Relaxed structures from a DFT study of the C vacancy at the Si core of the basal 90° Shockley partial in SiC (P63mc)

They can include metastable forms and reference structures, such as a clean host or a free molecule. Learned potentials proposed many of the starting structures, and made any amorphous part.

The defect in the dipole's cell (C447Si448), relaxed in r2SCAN:
895
Lattice="19.5527 -20.1928 -1.5565 17.7566 20.1928 1.5522 0 0 12.3107" pbc="T T T"
Si 8.97 -2.387 -0.184
C 8.886 -5.505 -0.061
C 30.253 -5.312 -0.05
Si 30.349 -2.149 -0.083
C 17.573 -17.949 0.009
Si 19.368 -17.336 0.004
C 19.457 -15.443 0
Si 15.945 -14.789 0.004
Si 21.246 -14.821 -0.006
C 15.972 -12.899 -0.003
C 21.285 -12.919 -0.011
Si 14.208 -12.272 -0.004
Si 19.515 -12.281 -0.008
Si 24.853 -12.313 -0.021
C 14.205 -10.399 -0.008
C 19.521 -10.391 -0.01
C 24.862 -10.403 -0.019
Si 12.429 -9.79 -0.009
Si 17.743 -9.76 -0.008
Si 23.081 -9.758 -0.014
Si 28.43 -9.768 -0.023
C 12.41 -7.916 -0.016
C 17.719 -7.869 -0.01
C 23.069 -7.849 -0.014
C 28.436 -7.842 -0.02
Si 8.881 -7.355 -0.033
Si 14.169 -7.28 -0.01
Si 19.487 -7.239 -0.011
Si 24.85 -7.207 -0.017
Si 30.23 -7.22 -0.035
C 14.127 -5.403 -0.008
C 19.433 -5.349 -0.012
C 24.817 -5.296 -0.016
Si 10.641 -4.887 -0.018
Si 5.403 -4.813 -0.019
Si 15.872 -4.746 -0.008
Si 21.198 -4.706 -0.016
Si 32.069 -4.694 -0.021
Si 26.603 -4.638 0.01
C 10.649 -3.056 -0.008
C 5.483 -2.926 -0.016
C 15.773 -2.855 -0.002
C 21.085 -2.811 -0.02
C 32.144 -2.791 -0.02
Si 13.987 -2.253 0.002
Si 3.782 -2.237 0.015
Si 19.266 -2.197 -0.011
Si 24.633 -2.125 -0.007
C 13.786 -0.365 0.025
C 19.062 -0.311 -0.008
C 35.961 -0.291 0.035
Si 0.472 0.328 0.035
C 26.537 -2.705 0.057
C 4.048 -0.345 0.079
Si 5.928 0.242 0.127
Si 11.991 0.229 0.071
Si 27.182 0.516 0.356
Si 9.404 0.203 1.203
C 8.067 -3.028 1.364
C 29.375 -2.848 1.433
Si 25.092 0.524 1.393
C 8.969 2.094 1.414
C 20.231 -17.975 1.544
C 22.121 -15.464 1.535
C 16.825 -15.399 1.545
Si 23.921 -14.852 1.524
Si 18.597 -14.79 1.538
C 13.33 -12.875 1.537
C 18.631 -12.899 1.533
C 23.954 -12.94 1.521
Si 16.861 -12.272 1.533
Si 22.18 -12.295 1.527
C 11.549 -10.41 1.531
C 16.861 -10.39 1.53
C 22.189 -10.395 1.526
C 27.537 -10.414 1.517
Si 9.772 -9.809 1.527
Si 15.084 -9.772 1.531
Si 20.408 -9.759 1.529
Si 25.755 -9.763 1.52
C 9.763 -7.944 1.514
C 15.061 -7.889 1.528
C 20.388 -7.86 1.528
C 25.75 -7.846 1.521
Si 11.527 -7.324 1.528
Si 16.822 -7.253 1.53
Si 22.163 -7.227 1.525
Si 27.534 -7.207 1.523
C 6.252 -5.457 1.517
C 11.506 -5.463 1.53
C 16.77 -5.368 1.53
C 22.113 -5.333 1.524
C 27.529 -5.299 1.529
Si 8.025 -4.878 1.459
Si 13.239 -4.785 1.53
Si 18.524 -4.724 1.528
Si 23.886 -4.682 1.523
Si 29.35 -4.705 1.491
C 2.877 -2.868 1.545
C 13.165 -2.895 1.541
C 18.412 -2.831 1.529
C 23.772 -2.787 1.523
C 34.841 -2.8 1.538
Si 6.367 -2.359 1.529
Si 11.393 -2.311 1.526
Si 16.61 -2.215 1.538
Si 21.938 -2.177 1.524
Si 33.063 -2.142 1.544
C 21.703 -0.294 1.525
Si 19.901 0.328 1.536
C 14.386 2.179 1.548
C 19.733 2.22 1.539
Si 5.181 2.796 1.548
Si 10.754 2.756 1.514
Si 16.158 2.822 1.543
Si 21.479 2.863 1.537
C 5.249 4.696 1.538
C 10.69 4.659 1.529
C 16.071 4.713 1.54
C 21.403 4.747 1.544
Si 7.057 5.306 1.508
Si 12.472 5.315 1.537
Si 17.842 5.356 1.54
C 7.077 7.227 1.524
C 12.445 7.226 1.537
C 17.8 7.252 1.541
C 23.122 7.279 1.549
C 28.431 7.313 1.55
Si 10.655 7.852 1.533
Si 16.014 7.872 1.54
Si 21.344 7.886 1.545
C 10.657 9.769 1.534
C 16.005 9.768 1.541
C 21.329 9.764 1.543
C 26.645 9.772 1.542
Si 14.227 10.405 1.54
Si 19.557 10.397 1.542
Si 24.868 10.38 1.542
C 24.864 12.248 1.537
C 14.244 12.315 1.542
C 19.568 12.289 1.544
Si 16.033 12.937 1.545
Si 21.344 12.899 1.543
C 21.383 14.782 1.545
Si 16.758 -17.278 1.552
Si 27.613 -2.143 1.567
C 11.154 -0.421 1.592
C 1.334 -0.313 1.562
C 16.395 -0.329 1.555
C 33.219 -0.237 1.601
Si 29.953 0.129 1.599
Si 3.144 0.304 1.574
Si 14.573 0.286 1.581
Si 35.098 0.36 1.575
C 3.351 2.195 1.558
C 30.136 2.158 1.63
C 24.93 2.377 1.55
Si 31.877 2.887 1.576
Si 26.688 2.973 1.608
C 26.678 4.832 1.581
C 31.926 4.778 1.561
Si 23.154 5.4 1.552
Si 28.439 5.444 1.56
Si 26.656 7.91 1.553
C 16.082 14.834 1.551
Si 17.879 15.457 1.551
C 17.984 17.355 1.562
Si 16.229 18.004 1.563
C 28.128 -0.303 1.715
C 6.741 -0.524 1.762
C 8.274 -0.527 2.473
Si 8.804 -2.358 2.907
Si 30.303 -2.091 2.89
Si 8.88 -7.341 3.047
C 8.875 -5.48 3.022
Si 24.681 -2.13 3.032
C 24.434 -0.244 2.994
Si 22.57 0.357 3.044
Si 7.942 2.718 2.973
C 7.955 4.64 3.026
C 17.589 -17.95 3.087
Si 19.376 -17.333 3.084
C 19.46 -15.439 3.077
Si 15.964 -14.756 3.084
Si 21.246 -14.818 3.073
C 15.984 -12.878 3.077
C 21.285 -12.917 3.068
Si 14.211 -12.268 3.078
Si 19.515 -12.28 3.072
Si 24.855 -12.314 3.058
C 14.207 -10.397 3.072
C 19.52 -10.39 3.07
C 24.864 -10.403 3.061
Si 12.431 -9.793 3.069
Si 17.741 -9.761 3.071
Si 23.082 -9.758 3.064
Si 28.43 -9.765 3.058
C 12.416 -7.925 3.062
C 17.717 -7.87 3.069
C 23.071 -7.849 3.064
C 28.435 -7.838 3.063
Si 14.171 -7.281 3.066
Si 19.486 -7.24 3.068
Si 24.852 -7.207 3.061
Si 30.227 -7.211 3.062
C 14.13 -5.404 3.065
C 19.431 -5.351 3.067
C 24.821 -5.299 3.059
C 30.243 -5.295 3.056
Si 5.404 -4.819 3.066
Si 10.614 -4.831 3.051
Si 15.871 -4.744 3.07
Si 21.196 -4.709 3.064
Si 32.052 -4.669 3.063
Si 26.609 -4.636 3.062
C 5.489 -2.94 3.075
C 10.571 -2.936 3.057
C 15.769 -2.851 3.075
C 21.079 -2.817 3.063
C 26.558 -2.706 3.064
C 32.115 -2.742 3.068
Si 3.777 -2.247 3.084
Si 13.978 -2.247 3.084
Si 19.263 -2.199 3.069
C 13.7 -0.365 3.138
C 3.967 -0.349 3.116
C 19.052 -0.314 3.068
C 35.985 -0.291 3.09
Si 5.761 0.24 3.15
Si 0.493 0.328 3.102
Si 17.252 0.312 3.083
C 6.067 2.13 3.071
C 11.664 2.12 3.085
C 17.076 2.205 3.079
C 22.368 2.244 3.077
C 32.756 2.355 3.124
Si 2.487 2.833 3.1
Si 13.456 2.783 3.088
Si 18.832 2.843 3.076
Si 24.086 2.925 3.097
Si 29.312 2.987 3.11
C 13.38 4.681 3.078
C 18.746 4.73 3.079
C 24.04 4.797 3.101
C 29.316 4.843 3.09
Si 9.76 5.277 3.063
Si 15.16 5.336 3.08
Si 20.506 5.373 3.081
Si 25.793 5.438 3.111
Si 31.08 5.446 3.096
C 9.758 7.206 3.071
C 15.123 7.24 3.079
C 20.465 7.262 3.082
C 25.775 7.305 3.095
Si 7.978 7.859 3.066
Si 13.334 7.861 3.078
Si 18.685 7.879 3.08
Si 23.998 7.9 3.088
Si 29.314 7.918 3.089
C 13.331 9.768 3.078
C 18.671 9.767 3.08
C 23.984 9.767 3.082
Si 11.551 10.417 3.074
Si 16.897 10.403 3.08
Si 22.211 10.389 3.081
C 11.563 12.34 3.073
C 16.914 12.302 3.081
C 22.214 12.27 3.081
Si 18.695 12.922 3.083
Si 23.988 12.867 3.075
Si 13.357 12.958 3.08
C 18.745 14.813 3.087
C 13.393 14.865 3.084
Si 20.531 15.429 3.086
Si 15.2 15.485 3.086
Si 18.899 17.984 3.1
Si 11.821 0.22 3.187
Si 32.476 0.514 3.223
C 27.569 2.354 3.152
Si 27.994 0.55 3.394
Si 8.336 0.213 4.295
Si 30.262 0.619 4.373
C 8.053 -3.007 4.497
C 29.327 -2.599 4.542
C 8.796 2.08 4.504
C 20.236 -17.974 4.62
Si 22.04 -17.357 4.619
C 22.122 -15.462 4.61
C 16.813 -15.422 4.62
Si 18.591 -14.801 4.617
Si 23.921 -14.849 4.6
C 13.325 -12.874 4.621
C 18.627 -12.905 4.612
C 23.954 -12.939 4.598
Si 16.861 -12.27 4.616
Si 22.18 -12.294 4.605
C 11.548 -10.408 4.609
C 16.861 -10.389 4.613
C 22.19 -10.394 4.605
C 27.537 -10.413 4.594
Si 9.772 -9.809 4.603
Si 15.084 -9.769 4.611
Si 20.409 -9.758 4.608
Si 25.759 -9.757 4.599
C 9.763 -7.945 4.587
C 15.06 -7.886 4.607
C 20.39 -7.858 4.607
C 25.757 -7.833 4.6
Si 11.525 -7.322 4.592
Si 16.822 -7.252 4.608
Si 22.167 -7.223 4.604
Si 27.541 -7.182 4.601
C 6.253 -5.463 4.599
C 11.504 -5.458 4.584
C 16.769 -5.368 4.608
C 22.121 -5.327 4.602
C 27.53 -5.246 4.608
Si 8.016 -4.869 4.558
Si 13.245 -4.797 4.604
Si 18.523 -4.724 4.607
Si 23.898 -4.673 4.596
Si 29.332 -4.598 4.574
C 2.882 -2.863 4.624
C 13.179 -2.917 4.612
C 18.41 -2.832 4.608
C 23.807 -2.771 4.587
Si 11.412 -2.364 4.627
Si 6.371 -2.3 4.611
Si 16.61 -2.216 4.614
Si 21.951 -2.175 4.594
Si 27.398 -2.063 4.644
Si 33.102 -2.149 4.603
C 1.352 -0.313 4.649
C 16.408 -0.33 4.621
C 21.705 -0.295 4.572
Si 14.598 0.288 4.639
Si 19.901 0.327 4.597
Si 25.177 0.393 4.576
Si 35.166 0.351 4.637
C 3.367 2.19 4.641
C 14.402 2.181 4.621
C 19.73 2.22 4.613
C 24.983 2.284 4.625
Si 10.684 2.684 4.598
Si 5.202 2.781 4.632
Si 16.166 2.825 4.618
Si 21.474 2.863 4.613
C 10.656 4.619 4.609
C 5.257 4.686 4.618
C 16.076 4.715 4.617
C 21.401 4.749 4.62
C 31.953 4.854 4.645
Si 7.064 5.292 4.588
Si 12.454 5.295 4.614
Si 17.845 5.357 4.618
Si 23.149 5.413 4.627
Si 28.438 5.444 4.641
C 7.08 7.219 4.602
C 12.437 7.215 4.614
C 17.801 7.253 4.619
C 23.119 7.288 4.626
C 28.432 7.314 4.63
Si 10.653 7.853 4.61
Si 16.015 7.872 4.617
Si 21.342 7.889 4.622
Si 26.656 7.911 4.63
C 10.656 9.77 4.612
C 16.006 9.768 4.617
C 21.327 9.767 4.62
C 26.644 9.772 4.62
Si 14.227 10.408 4.616
Si 19.556 10.398 4.62
Si 24.869 10.382 4.619
C 14.245 12.317 4.616
C 19.567 12.289 4.621
C 24.865 12.253 4.614
Si 16.034 12.939 4.618
Si 21.343 12.898 4.62
C 16.083 14.836 4.62
C 21.382 14.78 4.622
Si 17.88 15.457 4.626
C 17.987 17.357 4.635
Si 16.234 18.007 4.633
C 6.59 -0.403 4.691
C 33.381 -0.265 4.651
Si 3.174 0.299 4.673
C 30.159 2.451 4.661
Si 26.696 2.964 4.674
Si 31.911 3.001 4.656
C 26.677 4.826 4.651
C 11.023 -0.534 4.837
C 27.002 -0.209 4.769
C 9.48 -0.555 5.514
Si 8.97 -2.387 5.972
C 30.682 -0.204 6.049
C 21.285 -12.919 6.146
Si 19.514 -12.283 6.149
Si 24.853 -12.311 6.135
C 19.521 -10.392 6.147
C 24.864 -10.4 6.138
Si 12.428 -9.79 6.148
Si 17.743 -9.76 6.149
Si 23.083 -9.755 6.142
Si 28.431 -9.762 6.133
C 12.409 -7.916 6.14
C 17.719 -7.868 6.147
C 23.074 -7.845 6.142
C 28.439 -7.833 6.135
Si 8.88 -7.354 6.123
Si 14.168 -7.28 6.146
Si 19.488 -7.238 6.145
Si 24.856 -7.199 6.139
Si 30.23 -7.202 6.122
C 8.886 -5.505 6.095
C 14.127 -5.404 6.147
C 19.433 -5.349 6.144
C 24.827 -5.287 6.14
C 30.254 -5.281 6.108
Si 10.641 -4.887 6.138
Si 5.403 -4.813 6.136
Si 15.871 -4.746 6.148
Si 21.199 -4.706 6.14
Si 32.074 -4.68 6.133
C 10.649 -3.056 6.147
C 5.483 -2.926 6.139
C 21.085 -2.811 6.136
C 32.158 -2.776 6.13
Si 19.266 -2.197 6.144
Si 24.65 -2.12 6.149
Si 30.379 -2.09 6.074
C 19.062 -0.312 6.147
C 24.272 -0.262 6.076
Si 22.516 0.349 6.114
C 11.691 2.121 6.141
C 22.362 2.243 6.145
Si 7.953 2.721 6.092
Si 24.083 2.93 6.15
C 7.959 4.643 6.126
Si 9.76 5.281 6.143
C 9.759 7.209 6.148
Si 7.978 7.86 6.144
C 11.569 12.332 6.15
C 17.586 -17.958 6.159
Si 19.375 -17.337 6.159
C 19.459 -15.444 6.155
Si 15.944 -14.786 6.158
Si 21.247 -14.821 6.151
C 15.973 -12.897 6.153
Si 14.208 -12.267 6.156
C 14.205 -10.395 6.15
Si 26.617 -4.617 6.167
C 15.772 -2.855 6.154
C 26.569 -2.679 6.218
Si 13.986 -2.253 6.157
Si 3.782 -2.238 6.169
C 13.785 -0.365 6.181
C 4.048 -0.345 6.233
C 36.013 -0.296 6.168
Si 11.991 0.229 6.226
Si 0.499 0.327 6.18
Si 17.246 0.312 6.162
Si 32.525 0.382 6.166
C 6.098 2.139 6.188
C 17.074 2.205 6.16
C 32.712 2.273 6.178
C 27.531 2.363 6.234
Si 13.468 2.795 6.151
Si 18.833 2.841 6.155
Si 34.493 2.881 6.177
Si 29.28 2.963 6.199
C 13.385 4.688 6.153
C 18.746 4.729 6.157
C 24.039 4.799 6.158
C 29.3 4.835 6.189
Si 15.163 5.339 6.154
Si 20.507 5.371 6.159
Si 25.794 5.437 6.184
Si 31.067 5.446 6.182
C 15.125 7.241 6.155
C 20.466 7.261 6.16
C 25.775 7.306 6.171
Si 13.335 7.86 6.152
Si 18.685 7.879 6.159
Si 23.998 7.9 6.165
Si 29.311 7.923 6.17
C 13.332 9.767 6.152
C 18.671 9.767 6.158
C 23.984 9.767 6.159
Si 11.553 10.414 6.151
Si 16.897 10.403 6.157
Si 22.211 10.389 6.159
C 16.913 12.303 6.157
C 22.214 12.269 6.158
Si 18.695 12.922 6.159
Si 23.988 12.865 6.154
Si 13.36 12.958 6.152
C 18.745 14.813 6.162
C 13.401 14.865 6.15
Si 20.532 15.432 6.164
Si 15.21 15.478 6.159
C 15.311 17.376 6.165
Si 18.903 17.984 6.178
Si 5.928 0.243 6.282
Si 27.206 0.545 6.513
Si 9.403 0.203 7.359
C 8.066 -3.028 7.519
Si 25.104 0.53 7.544
Si 8.025 -4.878 7.615
C 29.455 -2.754 7.642
C 8.968 2.094 7.57
C 20.232 -17.977 7.702
C 22.121 -15.465 7.691
C 16.81 -15.427 7.695
Si 23.921 -14.852 7.68
Si 18.587 -14.804 7.692
C 13.329 -12.881 7.694
C 18.625 -12.908 7.688
C 23.954 -12.94 7.676
Si 16.858 -12.276 7.69
Si 22.179 -12.294 7.683
C 11.549 -10.413 7.69
C 16.86 -10.393 7.687
C 22.19 -10.394 7.682
C 27.538 -10.411 7.672
Si 9.772 -9.81 7.684
Si 15.084 -9.772 7.689
Si 20.408 -9.759 7.685
Si 25.759 -9.756 7.676
C 9.762 -7.945 7.669
C 15.061 -7.89 7.684
C 20.389 -7.86 7.684
C 25.76 -7.833 7.677
Si 11.527 -7.325 7.684
Si 16.822 -7.253 7.686
Si 22.165 -7.225 7.681
Si 27.546 -7.189 7.678
C 6.251 -5.457 7.673
C 11.506 -5.464 7.686
C 16.77 -5.368 7.686
C 22.117 -5.33 7.679
C 27.554 -5.267 7.684
Si 13.238 -4.786 7.685
Si 18.524 -4.724 7.683
Si 23.89 -4.677 7.676
Si 29.381 -4.652 7.661
C 2.88 -2.87 7.7
C 13.165 -2.895 7.696
C 18.411 -2.831 7.684
C 23.778 -2.782 7.674
Si 6.366 -2.359 7.684
Si 11.393 -2.311 7.682
Si 16.609 -2.215 7.693
Si 21.942 -2.176 7.677
Si 33.112 -2.169 7.682
Si 27.663 -2.092 7.737
C 11.154 -0.421 7.748
C 1.34 -0.315 7.72
C 16.395 -0.329 7.71
C 21.71 -0.293 7.671
C 33.373 -0.276 7.69
Si 3.148 0.303 7.732
Si 14.573 0.286 7.736
Si 19.905 0.328 7.687
Si 35.168 0.342 7.701
Si 29.939 0.4 7.655
C 3.354 2.195 7.715
C 14.386 2.179 7.703
C 19.735 2.22 7.692
C 30.095 2.291 7.726
C 24.925 2.381 7.703
Si 5.182 2.796 7.705
Si 10.754 2.757 7.67
Si 16.159 2.822 7.698
Si 21.481 2.863 7.69
Si 31.867 2.903 7.719
C 5.25 4.696 7.694
C 10.69 4.659 7.684
C 16.072 4.713 7.695
C 21.405 4.747 7.698
C 26.673 4.846 7.737
C 31.927 4.789 7.715
Si 7.057 5.306 7.664
Si 12.471 5.316 7.692
Si 17.842 5.356 7.695
Si 23.156 5.4 7.707
Si 28.431 5.461 7.72
C 7.078 7.228 7.68
C 12.445 7.227 7.692
C 17.8 7.252 7.697
C 23.123 7.28 7.704
C 28.429 7.325 7.711
Si 10.655 7.853 7.689
Si 16.014 7.872 7.695
Si 21.345 7.886 7.7
Si 26.653 7.913 7.71
C 10.657 9.771 7.689
C 16.005 9.768 7.695
C 21.329 9.764 7.698
C 26.643 9.775 7.698
Si 14.227 10.406 7.692
Si 19.557 10.397 7.697
Si 24.867 10.381 7.698
C 24.863 12.249 7.692
C 14.245 12.316 7.691
C 19.568 12.289 7.698
Si 16.034 12.935 7.696
Si 21.344 12.899 7.698
C 16.085 14.83 7.698
C 21.383 14.781 7.699
Si 17.883 15.454 7.703
C 17.993 17.35 7.712
Si 16.244 18.002 7.709
Si 26.674 2.992 7.762
C 6.739 -0.524 7.918
C 28.172 -0.24 7.879
C 8.272 -0.527 8.629
Si 8.803 -2.358 9.062
C 24.421 -0.24 9.142
Si 7.942 2.717 9.129
C 17.573 -17.96 9.238
Si 19.365 -17.338 9.237
C 19.453 -15.445 9.232
Si 15.952 -14.779 9.235
Si 21.242 -14.821 9.227
C 15.979 -12.894 9.231
C 21.282 -12.919 9.222
Si 14.21 -12.277 9.234
Si 19.512 -12.285 9.226
Si 24.855 -12.314 9.212
C 14.207 -10.403 9.229
C 19.52 -10.393 9.224
C 24.865 -10.401 9.215
Si 12.432 -9.795 9.226
Si 17.741 -9.763 9.226
Si 23.083 -9.757 9.219
Si 28.431 -9.763 9.212
C 12.416 -7.926 9.218
C 17.718 -7.871 9.224
C 23.073 -7.846 9.219
C 28.438 -7.834 9.217
Si 8.88 -7.342 9.203
Si 14.171 -7.281 9.221
Si 19.487 -7.239 9.222
Si 24.855 -7.202 9.216
Si 30.231 -7.209 9.215
C 8.875 -5.481 9.177
C 14.13 -5.404 9.22
C 19.432 -5.35 9.222
C 24.828 -5.292 9.212
C 30.257 -5.293 9.214
Si 5.403 -4.819 9.222
Si 10.614 -4.832 9.206
Si 15.871 -4.744 9.225
Si 21.196 -4.708 9.218
Si 32.081 -4.697 9.219
Si 26.617 -4.625 9.212
C 5.488 -2.94 9.232
C 10.571 -2.936 9.212
C 15.769 -2.851 9.23
C 21.08 -2.815 9.215
C 32.176 -2.803 9.227
C 26.569 -2.692 9.208
Si 3.776 -2.248 9.241
Si 13.978 -2.246 9.24
Si 19.264 -2.198 9.222
Si 24.683 -2.123 9.183
Si 30.407 -2.115 9.19
C 19.054 -0.314 9.22
C 30.821 -0.253 9.153
Si 17.253 0.312 9.236
Si 22.565 0.358 9.194
Si 32.561 0.362 9.23
C 6.067 2.13 9.227
C 11.665 2.12 9.241
C 17.077 2.205 9.234
C 22.366 2.244 9.233
Si 13.456 2.783 9.243
Si 18.833 2.843 9.23
Si 34.489 2.876 9.248
C 7.955 4.64 9.181
C 13.38 4.682 9.233
C 18.747 4.73 9.233
Si 9.76 5.278 9.218
Si 15.16 5.336 9.235
Si 20.507 5.372 9.236
C 9.758 7.206 9.226
C 15.124 7.24 9.234
C 20.466 7.261 9.237
Si 7.978 7.861 9.221
Si 13.334 7.862 9.233
Si 18.685 7.879 9.235
Si 23.998 7.9 9.245
C 13.331 9.769 9.232
C 18.671 9.767 9.236
C 23.984 9.767 9.237
Si 11.551 10.419 9.228
Si 16.897 10.402 9.234
Si 22.211 10.389 9.237
C 11.564 12.344 9.225
C 16.914 12.301 9.235
C 22.214 12.27 9.236
Si 18.695 12.92 9.238
Si 23.987 12.867 9.231
Si 13.361 12.954 9.23
C 18.745 14.811 9.241
C 13.404 14.855 9.23
Si 20.532 15.428 9.241
Si 15.214 15.471 9.238
C 15.321 17.37 9.245
C 13.701 -0.365 9.294
C 3.964 -0.349 9.276
C 35.995 -0.298 9.254
Si 5.76 0.239 9.308
Si 11.821 0.22 9.342
Si 0.497 0.324 9.264
C 32.716 2.258 9.25
C 27.537 2.373 9.307
Si 2.487 2.831 9.257
Si 24.084 2.924 9.255
Si 29.287 2.99 9.265
C 24.04 4.796 9.258
C 29.309 4.844 9.253
Si 25.792 5.439 9.271
Si 31.076 5.438 9.253
C 25.774 7.306 9.254
Si 29.313 7.915 9.251
Si 18.902 17.982 9.255
Si 27.882 0.558 9.584
Si 8.336 0.213 10.451
Si 29.964 0.522 10.617
C 27.537 -10.414 10.748
C 9.764 -7.947 10.742
Si 11.526 -7.323 10.747
C 11.504 -5.458 10.739
Si 8.016 -4.869 10.713
Si 23.897 -4.673 10.749
Si 29.329 -4.62 10.736
C 8.052 -3.008 10.653
C 23.803 -2.77 10.736
C 29.323 -2.65 10.709
Si 21.949 -2.174 10.747
C 21.7 -0.293 10.726
Si 25.127 0.379 10.745
C 8.796 2.08 10.659
Si 7.064 5.292 10.743
C 20.224 -17.975 10.776
Si 22.034 -17.359 10.774
C 22.119 -15.464 10.764
C 16.806 -15.43 10.775
Si 23.919 -14.851 10.754
Si 18.586 -14.805 10.772
C 13.325 -12.894 10.773
C 18.624 -12.909 10.767
C 23.953 -12.94 10.751
Si 16.858 -12.277 10.769
Si 22.179 -12.295 10.759
C 11.551 -10.413 10.764
C 16.86 -10.394 10.766
C 22.19 -10.395 10.758
Si 9.774 -9.812 10.758
Si 15.084 -9.771 10.765
Si 20.409 -9.758 10.761
Si 25.758 -9.758 10.753
C 15.061 -7.888 10.762
C 20.39 -7.858 10.76
C 25.755 -7.836 10.755
Si 16.822 -7.253 10.763
Si 22.166 -7.224 10.758
Si 27.539 -7.187 10.756
C 6.252 -5.463 10.754
C 16.769 -5.368 10.763
C 22.12 -5.327 10.756
C 27.526 -5.255 10.762
Si 13.245 -4.797 10.759
Si 18.524 -4.724 10.761
C 2.879 -2.863 10.782
C 13.179 -2.917 10.767
C 18.411 -2.831 10.762
Si 11.412 -2.364 10.782
Si 6.371 -2.3 10.767
Si 16.611 -2.215 10.769
Si 33.112 -2.174 10.768
Si 27.373 -2.079 10.803
C 6.59 -0.404 10.848
C 1.341 -0.314 10.816
C 16.41 -0.329 10.775
C 33.344 -0.28 10.796
Si 3.168 0.299 10.834
Si 14.598 0.288 10.794
Si 19.899 0.328 10.751
Si 35.142 0.343 10.794
C 3.364 2.189 10.799
C 14.402 2.181 10.776
C 19.728 2.22 10.768
C 24.972 2.278 10.788
C 30.153 2.369 10.793
Si 10.685 2.684 10.754
Si 5.2 2.781 10.788
Si 16.167 2.825 10.773
Si 21.472 2.863 10.77
Si 31.897 2.935 10.791
Si 26.686 2.962 10.839
C 10.657 4.619 10.764
C 5.256 4.686 10.773
C 16.076 4.715 10.772
C 21.4 4.749 10.775
C 26.673 4.822 10.815
C 31.945 4.807 10.789
Si 12.454 5.296 10.769
Si 17.845 5.357 10.773
Si 23.148 5.412 10.784
Si 28.441 5.423 10.81
C 7.08 7.22 10.757
C 12.437 7.216 10.769
C 17.802 7.252 10.774
C 23.118 7.287 10.782
C 28.433 7.299 10.794
Si 10.653 7.853 10.765
Si 16.016 7.872 10.773
Si 21.342 7.889 10.777
Si 26.657 7.905 10.79
C 10.656 9.77 10.766
C 16.007 9.768 10.773
C 21.327 9.766 10.776
C 26.646 9.768 10.776
Si 14.228 10.406 10.77
Si 19.556 10.398 10.776
Si 24.87 10.38 10.775
C 14.247 12.313 10.77
C 19.566 12.289 10.777
C 24.865 12.252 10.769
Si 16.035 12.934 10.774
Si 21.342 12.898 10.776
C 16.087 14.829 10.778
C 21.381 14.78 10.779
Si 17.883 15.454 10.782
C 17.994 17.352 10.792
Si 16.243 17.999 10.791
C 26.9 -0.245 10.938
C 11.023 -0.534 10.992
C 9.481 -0.555 11.669
C 24.239 -0.268 12.248
C 30.618 -0.263 12.212
Si 7.953 2.721 12.247
Si 17.246 0.312 12.318
Si 22.497 0.348 12.277
Si 32.453 0.373 12.306
C 6.098 2.139 12.343
C 11.691 2.121 12.296
C 17.074 2.204 12.315
C 22.357 2.243 12.305
C 32.698 2.257 12.331
Si 13.468 2.795 12.306
Si 18.832 2.84 12.311
Si 24.079 2.927 12.31
Si 34.479 2.873 12.33
C 7.959 4.643 12.281
C 13.385 4.688 12.308
C 18.746 4.729 12.313
C 24.036 4.797 12.317
Si 9.76 5.281 12.298
Si 15.163 5.339 12.309
Si 20.506 5.371 12.315
Si 25.792 5.433 12.345
Si 31.07 5.417 12.333
C 9.759 7.208 12.303
C 15.126 7.241 12.31
C 20.465 7.261 12.316
C 25.773 7.301 12.33
Si 7.978 7.859 12.298
Si 13.336 7.859 12.308
Si 18.685 7.879 12.314
Si 23.998 7.899 12.321
Si 29.315 7.916 12.325
C 13.334 9.765 12.308
C 18.671 9.767 12.314
C 23.984 9.766 12.315
Si 11.554 10.41 12.304
Si 16.896 10.402 12.313
Si 22.211 10.388 12.314
C 11.571 12.324 12.302
C 16.912 12.303 12.316
C 22.214 12.269 12.314
Si 13.363 12.948 12.311
Si 18.694 12.922 12.317
Si 23.989 12.864 12.31
C 13.409 14.847 12.314
C 18.744 14.813 12.321
Si 20.531 15.432 12.321
Si 15.214 15.47 12.318
C 15.321 17.369 12.328
Si 18.899 17.983 12.338
C 27.537 2.329 12.392
Si 29.303 2.872 12.375
C 29.314 4.773 12.354
